Relaxed surfaces of Cu15Au4Ge (P4/mmm)

Miller indices refer to the conventional cell with roughly a = 3.7 Å, c = 19.2 Å. A slab's termination, or an adsorbate's site, needn't be the most stable one. Unless it was free, the lattice is the bulk crystal's, which may come from another functional.

A (115) slab with C added as an adsorbate (16 Au, 1 C, 60 Cu and 4 Ge atoms), relaxed in RPBE with the first 40 atoms held:
81
Lattice="5.3854 0 0 2.6927 23.3693 0 0 0 20.9118" pbc="T T F"
Au 2.694 12.503 5.838
Au 5.386 17.23 5.832
Ge 2.693 21.847 5.793
Au 2.692 3.06 5.851
Au 5.386 7.786 5.851
Cu 5.386 21.84 5.943
Cu 1.358 0.69 5.969
Cu 4.027 0.691 5.969
Cu 5.386 3.119 5.957
Cu 1.304 5.401 5.963
Cu 4.081 5.402 5.964
Cu 2.693 7.843 5.961
Cu 1.389 10.121 5.964
Cu 3.998 10.121 5.964
Cu 5.387 12.556 5.956
Cu 4.083 14.839 5.952
Cu 6.691 14.839 5.953
Cu 2.694 17.285 5.982
Cu 4.002 19.583 5.991
Cu 6.768 19.583 5.993
Cu 2.692 1.509 8.103
Au 5.385 1.528 8.148
Cu 1.359 3.866 8.106
Cu 4.026 3.867 8.105
Au 2.693 6.229 8.119
Cu 5.386 6.237 8.105
Cu 1.34 8.581 8.109
Cu 4.047 8.581 8.11
Au 5.387 10.94 8.124
Cu 2.694 10.955 8.108
Cu 4.032 13.285 8.097
Cu 6.743 13.285 8.099
Au 2.695 15.635 8.116
Cu 5.387 15.674 8.085
Cu 4.037 18.016 8.113
Cu 6.737 18.015 8.112
Ge 5.385 20.295 8.112
Cu 4.011 22.519 8.11
Cu 6.759 22.519 8.111
Cu 2.692 20.305 8.154
Au 5.438 14.032 10.235
Au 2.667 0.016 10.284
Cu 1.344 2.352 10.31
Cu 4.023 2.357 10.305
Cu 2.699 4.668 10.301
Au 5.393 4.688 10.28
Cu 1.365 7.035 10.302
Cu 4.074 7.033 10.296
Au 2.74 9.373 10.288
Cu 5.437 9.359 10.299
Cu 1.434 11.729 10.296
Cu 4.1 11.704 10.303
Cu 2.772 14.06 10.291
Cu 3.996 16.475 10.339
Cu 6.601 16.455 10.332
Ge 2.604 18.715 10.281
Cu 5.281 18.724 10.296
Cu 3.995 21.035 10.284
Cu 6.689 21.003 10.303
Cu 8.048 23.354 10.33
C 5.946 16.225 12.316
Cu 4.01 5.498 12.448
Cu 2.736 7.762 12.45
Cu 5.546 12.419 12.443
Cu 3.775 19.622 12.385
Cu 6.464 19.594 12.449
Cu 1.247 0.844 12.46
Cu 4.002 0.864 12.472
Cu 5.356 3.103 12.457
Cu 1.4 5.499 12.45
Cu 4.182 10.147 12.452
Cu 1.406 10.165 12.457
Cu 7.016 14.672 12.501
Cu 4.298 14.942 12.461
Cu 2.431 17.158 12.491
Cu 5.225 21.847 12.452
Au 2.664 3.155 12.579
Au 5.433 7.803 12.567
Au 2.886 12.464 12.561
Au 2.531 21.904 12.61
Ge 4.877 17.633 13.055

A (115) slab with C added as an adsorbate (16 Au, 1 C, 60 Cu and 4 Ge atoms), relaxed in RPBE with the first 40 atoms held:
81
Lattice="5.3854 0 0 2.6927 23.3693 0 0 0 20.9118" pbc="T T F"
Au 2.694 12.503 5.838
Au 5.386 17.23 5.832
Ge 2.693 21.847 5.793
Au 2.692 3.06 5.851
Au 5.386 7.786 5.851
Cu 5.386 21.84 5.943
Cu 1.358 0.69 5.969
Cu 4.027 0.691 5.969
Cu 5.386 3.119 5.957
Cu 1.304 5.401 5.963
Cu 4.081 5.402 5.964
Cu 2.693 7.843 5.961
Cu 1.389 10.121 5.964
Cu 3.998 10.121 5.964
Cu 5.387 12.556 5.956
Cu 4.083 14.839 5.952
Cu 6.691 14.839 5.953
Cu 2.694 17.285 5.982
Cu 4.002 19.583 5.991
Cu 6.768 19.583 5.993
Cu 2.692 1.509 8.103
Au 5.385 1.528 8.148
Cu 1.359 3.866 8.106
Cu 4.026 3.867 8.105
Au 2.693 6.229 8.119
Cu 5.386 6.237 8.105
Cu 1.34 8.581 8.109
Cu 4.047 8.581 8.11
Au 5.387 10.94 8.124
Cu 2.694 10.955 8.108
Cu 4.032 13.285 8.097
Cu 6.743 13.285 8.099
Au 2.695 15.635 8.116
Cu 5.387 15.674 8.085
Cu 4.037 18.016 8.113
Cu 6.737 18.015 8.112
Ge 5.385 20.295 8.112
Cu 4.011 22.519 8.11
Cu 6.759 22.519 8.111
Cu 2.692 20.305 8.154
Cu 5.454 9.257 10.238
Cu 5.363 18.713 10.249
Cu 1.366 2.324 10.31
Cu 4.041 2.318 10.312
Cu 2.723 4.638 10.3
Au 5.414 4.651 10.276
Cu 1.393 7 10.3
Cu 4.094 6.995 10.293
Au 2.788 9.374 10.319
Cu 3.854 11.834 10.274
Cu 2.613 14.142 10.334
Au 5.318 14.122 10.256
Cu 4.024 16.521 10.299
Cu 6.669 16.498 10.277
Ge 2.654 18.754 10.271
Cu 4.036 20.988 10.302
Cu 6.714 21.006 10.294
Cu 2.693 23.312 10.325
Au 5.38 23.36 10.287
Cu 6.527 11.634 10.487
Cu 2.808 7.59 12.435
Cu 4.475 10.358 12.368
Cu 2.568 17.285 12.447
Cu 4.022 19.466 12.427
Cu 6.616 19.485 12.42
Cu 5.35 21.75 12.449
Cu 1.302 0.758 12.469
Cu 4.073 0.763 12.47
Cu 5.402 3.021 12.455
Cu 1.427 5.413 12.455
Cu 4.066 5.385 12.459
C 6.135 11.413 12.516
Cu 3.829 15.092 12.461
Cu 6.588 15.092 12.463
Au 2.705 3.066 12.582
Au 5.469 7.733 12.56
Ge 5.281 17.235 12.624
Au 2.661 21.78 12.597
Cu 1.77 9.851 12.668
Au 2.472 12.711 12.656
Cu 5.042 12.937 12.651

A (115) slab with C added as an adsorbate (16 Au, 1 C, 60 Cu and 4 Ge atoms), relaxed in RPBE with the first 40 atoms held:
81
Lattice="5.3854 0 0 2.6927 23.3693 0 0 0 20.9118" pbc="T T F"
Au 2.694 12.503 5.838
Au 5.386 17.23 5.832
Ge 2.693 21.847 5.793
Au 2.692 3.06 5.851
Au 5.386 7.786 5.851
Cu 5.386 21.84 5.943
Cu 1.358 0.69 5.969
Cu 4.027 0.691 5.969
Cu 5.386 3.119 5.957
Cu 1.304 5.401 5.963
Cu 4.081 5.402 5.964
Cu 2.693 7.843 5.961
Cu 1.389 10.121 5.964
Cu 3.998 10.121 5.964
Cu 5.387 12.556 5.956
Cu 4.083 14.839 5.952
Cu 6.691 14.839 5.953
Cu 2.694 17.285 5.982
Cu 4.002 19.583 5.991
Cu 6.768 19.583 5.993
Cu 2.692 1.509 8.103
Au 5.385 1.528 8.148
Cu 1.359 3.866 8.106
Cu 4.026 3.867 8.105
Au 2.693 6.229 8.119
Cu 5.386 6.237 8.105
Cu 1.34 8.581 8.109
Cu 4.047 8.581 8.11
Au 5.387 10.94 8.124
Cu 2.694 10.955 8.108
Cu 4.032 13.285 8.097
Cu 6.743 13.285 8.099
Au 2.695 15.635 8.116
Cu 5.387 15.674 8.085
Cu 4.037 18.016 8.113
Cu 6.737 18.015 8.112
Ge 5.385 20.295 8.112
Cu 4.011 22.519 8.11
Cu 6.759 22.519 8.111
Cu 2.692 20.305 8.154
Cu 5.388 18.681 10.246
Cu 1.36 2.305 10.328
Cu 4.027 2.305 10.326
Cu 2.695 4.639 10.333
Au 5.387 4.625 10.272
Cu 1.326 7.041 10.335
Cu 4.06 7.042 10.334
Au 2.695 9.444 10.279
Cu 5.387 9.369 10.315
Cu 4.036 11.771 10.307
Cu 6.739 11.771 10.308
Cu 2.695 14.121 10.311
Au 5.387 14.101 10.261
Cu 4.071 16.474 10.296
Cu 6.704 16.474 10.297
Ge 2.694 18.695 10.279
Cu 4.048 20.958 10.297
Cu 6.727 20.96 10.296
Cu 2.694 23.286 10.32
Au 5.387 23.335 10.293
C 2.694 6.251 11.625
Cu 4.029 14.939 12.447
Cu 6.744 14.939 12.448
Cu 4.082 19.378 12.415
Cu 6.691 19.378 12.415
Cu 5.387 21.663 12.436
Cu 1.296 0.697 12.47
Cu 4.092 0.697 12.472
Cu 5.387 3.004 12.51
Cu 2.689 7.971 12.533
Cu 1.3 10.263 12.467
Cu 4.085 10.263 12.466
Cu 5.387 12.544 12.463
Cu 2.695 17.146 12.463
Au 2.696 2.956 12.635
Cu 1.277 5.33 12.572
Cu 4.112 5.329 12.569
Au 2.694 12.587 12.57
Ge 5.387 17.133 12.635
Au 2.694 21.705 12.583
Au 5.382 7.903 12.656

A (115) slab (16 Au, 60 Cu and 4 Ge atoms), relaxed in RPBE with the first 40 atoms held:
80
Lattice="5.3854 0 0 2.6927 23.3693 0 0 0 20.9118" pbc="T T F"
Au 2.694 12.503 5.838
Au 5.386 17.23 5.832
Ge 2.693 21.847 5.793
Au 2.692 3.06 5.851
Au 5.386 7.786 5.851
Cu 5.386 21.84 5.943
Cu 1.358 0.69 5.969
Cu 4.027 0.691 5.969
Cu 5.386 3.119 5.957
Cu 1.304 5.401 5.963
Cu 4.081 5.402 5.964
Cu 2.693 7.843 5.961
Cu 1.389 10.121 5.964
Cu 3.998 10.121 5.964
Cu 5.387 12.556 5.956
Cu 4.083 14.839 5.952
Cu 6.691 14.839 5.953
Cu 2.694 17.285 5.982
Cu 4.002 19.583 5.991
Cu 6.768 19.583 5.993
Cu 2.692 1.509 8.103
Au 5.385 1.528 8.148
Cu 1.359 3.866 8.106
Cu 4.026 3.867 8.105
Au 2.693 6.229 8.119
Cu 5.386 6.237 8.105
Cu 1.34 8.581 8.109
Cu 4.047 8.581 8.11
Au 5.387 10.94 8.124
Cu 2.694 10.955 8.108
Cu 4.032 13.285 8.097
Cu 6.743 13.285 8.099
Au 2.695 15.635 8.116
Cu 5.387 15.674 8.085
Cu 4.037 18.016 8.113
Cu 6.737 18.015 8.112
Ge 5.385 20.295 8.112
Cu 4.011 22.519 8.11
Cu 6.759 22.519 8.111
Cu 2.692 20.305 8.154
Cu 5.39 18.68 10.25
Cu 1.358 2.325 10.31
Cu 4.031 2.326 10.311
Cu 2.695 4.651 10.3
Au 5.387 4.671 10.285
Cu 1.34 7.032 10.297
Cu 4.05 7.033 10.296
Au 2.694 9.386 10.291
Cu 5.388 9.377 10.302
Cu 1.364 11.751 10.301
Cu 4.026 11.75 10.3
Cu 2.695 14.109 10.308
Au 5.388 14.088 10.262
Cu 4.07 16.468 10.296
Cu 6.707 16.469 10.301
Ge 2.696 18.698 10.279
Cu 4.047 20.967 10.296
Cu 6.73 20.972 10.295
Cu 2.694 23.307 10.324
Au 5.386 23.348 10.292
Cu 5.387 3.047 12.446
Cu 1.392 5.488 12.442
Cu 3.997 5.488 12.441
Cu 2.694 7.762 12.438
Cu 1.304 10.214 12.439
Cu 4.087 10.215 12.439
Cu 5.388 12.497 12.444
Cu 4.027 14.927 12.437
Cu 6.747 14.929 12.438
Cu 4.084 19.399 12.412
Cu 6.7 19.4 12.407
Cu 5.39 21.698 12.43
Cu 1.307 0.768 12.459
Cu 4.082 0.766 12.458
Cu 2.698 17.147 12.463
Au 2.694 3.104 12.569
Au 5.387 7.824 12.554
Au 2.696 12.558 12.559
Ge 5.387 17.143 12.624
Au 2.698 21.75 12.575
